Relaxed structures: P63/mmc Lu(0001) on C2/c BeP2(11-1)

6 cells of Lu(0001) on 1 of BeP2(11-1), with [11-20] along [1-10]; the film is strained by +1.2% and +1.1% in the plane and −0.5% along its normal. The learned potential PET-MAD placed the film on the substrate, for up to three pairs of terminations. DFT then relaxed up to 6 Å on each side of the interface, with the rest of the substrate held and the rest of the film rigid, and the same atoms of each slab alone.

The interface (Be32Lu30P64), relaxed in r2SCAN+rVV10:
126
Lattice="7.0808 0 0 1.7658 9.1928 0 0 0 48" pbc="T T F"
P 1.739 4.027 6.995
P 3.469 7.071 6.994
P 7.106 7.099 7.001
Be 5.292 4.128 7.598
Be 3.501 0.932 7.689
Be 7.073 0.927 7.687
P 5.293 6.181 7.829
P 3.48 3.045 7.898
P 7.097 3.03 7.907
Be 1.745 6.035 7.865
P 3.515 9.047 7.897
P 7.053 9.081 7.913
P 1.749 6.077 10.02
Be 5.301 6.108 9.994
P 7.097 3.016 10.138
P 3.505 3.058 10.124
P 3.511 9.157 10.15
P 7.094 9.173 10.156
Be 1.784 2.047 10.804
Be 5.279 2.079 10.77
P 3.555 5.124 10.845
P 7.039 5.095 10.85
Be 1.755 8.046 10.842
P 5.307 8.082 10.828
P 1.733 2.005 12.965
P 5.339 2.023 12.955
Be 3.51 5.045 13.023
Be 7.092 5.029 13.037
P 1.753 8.181 12.988
Be 5.305 8.224 12.962
P 3.541 1.017 13.717
P 1.775 4.064 13.722
P 5.287 4.091 13.704
P 3.56 7.128 13.671
P 7.04 7.112 13.686
Be 7.072 0.971 13.761
Be 3.538 1.037 15.829
P 7.069 0.992 15.873
P 1.735 4.074 15.919
P 5.336 4.089 15.905
P 3.52 7.138 15.868
P 7.089 7.11 15.887
P 1.796 0.003 16.625
P 3.542 3.021 16.602
Be 7.071 2.977 16.628
Be 1.785 6.157 16.567
Be 5.284 6.173 16.553
P 7.037 9.178 16.636
Be 3.54 3.126 18.739
P 1.733 6.1 18.742
P 5.339 6.117 18.732
P 7.069 3.082 18.765
Be 3.511 9.139 18.801
Be 7.093 9.123 18.814
P 1.795 2.029 19.449
P 5.274 2.014 19.463
P 3.542 5.111 19.494
Be 7.072 5.065 19.538
P 1.776 8.158 19.499
P 5.288 8.185 19.481
P 1.755 2.039 21.645
Be 3.539 5.132 21.606
P 5.323 2.012 21.664
P 7.07 5.086 21.65
P 1.736 8.168 21.696
P 5.337 8.183 21.682
Be 3.519 1.074 22.331
Be 7.1 1.058 22.344
P 1.797 4.098 22.402
P 5.272 4.08 22.413
P 3.542 7.115 22.379
Be 7.071 7.072 22.405
P 3.576 1.022 24.509
P 7.046 1.01 24.522
Be 3.544 7.237 24.517
P 7.067 7.194 24.547
Be 5.326 4.026 24.591
Be 1.751 4.051 24.571
P 3.516 3.092 25.248
P 1.805 6.127 25.198
P 5.266 6.109 25.216
P 1.776 0.022 25.293
P 7.1 3.072 25.265
Be 7.072 9.175 25.312
Be 1.781 0.05 27.399
P 5.313 0.008 27.446
P 5.319 6.032 27.433
P 1.764 6.064 27.411
P 3.607 3.096 27.462
P 7.015 3.095 27.472
Be 3.525 5.127 28.12
Be 7.096 5.124 28.144
Be 5.309 2.018 28.232
P 1.822 8.143 28.242
P 1.777 2.022 28.29
P 5.261 8.138 28.252
Lu 5.317 0.043 30.248
Lu 1.778 -0.001 30.268
Lu 3.574 3.06 30.345
Lu 7.056 3.073 30.333
Lu 1.792 6.102 30.296
Lu 5.29 6.08 30.296
Lu 7.083 1 33.043
Lu 3.538 0.999 33.057
Lu 1.773 4.077 33.096
Lu 5.307 4.07 33.104
Lu 3.536 7.121 33.056
Lu 7.077 7.124 33.05
Lu 1.771 0.012 35.768
Lu 5.311 0.012 35.768
Lu 3.54 3.076 35.768
Lu 7.08 3.076 35.768
Lu 1.768 6.14 35.768
Lu 5.308 6.14 35.768
Lu 3.539 1.033 38.466
Lu 7.08 1.033 38.466
Lu 1.767 4.097 38.466
Lu 5.308 4.097 38.466
Lu 3.536 7.161 38.466
Lu 7.077 7.161 38.466
Lu 1.768 0.002 41.073
Lu 5.309 0.002 41.073
Lu 3.537 3.066 41.073
Lu 7.077 3.066 41.073
Lu 1.765 6.13 41.073
Lu 5.306 6.13 41.073

The strained slab of P63/mmc Lu(0001) alone (Lu30), relaxed in r2SCAN+rVV10:
30
Lattice="7.0808 0 0 1.7658 9.1928 0 0 0 24" pbc="T T F"
Lu 1.77 0.026 6.593
Lu 5.311 0.025 6.599
Lu 3.539 3.09 6.598
Lu 7.08 3.09 6.598
Lu 1.767 6.155 6.597
Lu 5.308 6.155 6.601
Lu 3.547 1.007 9.275
Lu 7.088 1.007 9.275
Lu 1.776 4.071 9.276
Lu 5.316 4.071 9.277
Lu 3.545 7.136 9.275
Lu 7.085 7.136 9.277
Lu 1.777 0.01 12.006
Lu 5.317 0.01 12.006
Lu 3.546 3.074 12.006
Lu 7.086 3.074 12.006
Lu 1.774 6.138 12.006
Lu 5.314 6.138 12.006
Lu 3.545 1.031 14.704
Lu 7.086 1.031 14.704
Lu 1.774 4.095 14.704
Lu 5.314 4.095 14.704
Lu 3.542 7.16 14.704
Lu 7.083 7.16 14.704
Lu 1.774 0 17.311
Lu 5.315 0 17.311
Lu 3.543 3.064 17.311
Lu 7.083 3.064 17.311
Lu 1.771 6.129 17.311
Lu 5.312 6.129 17.311
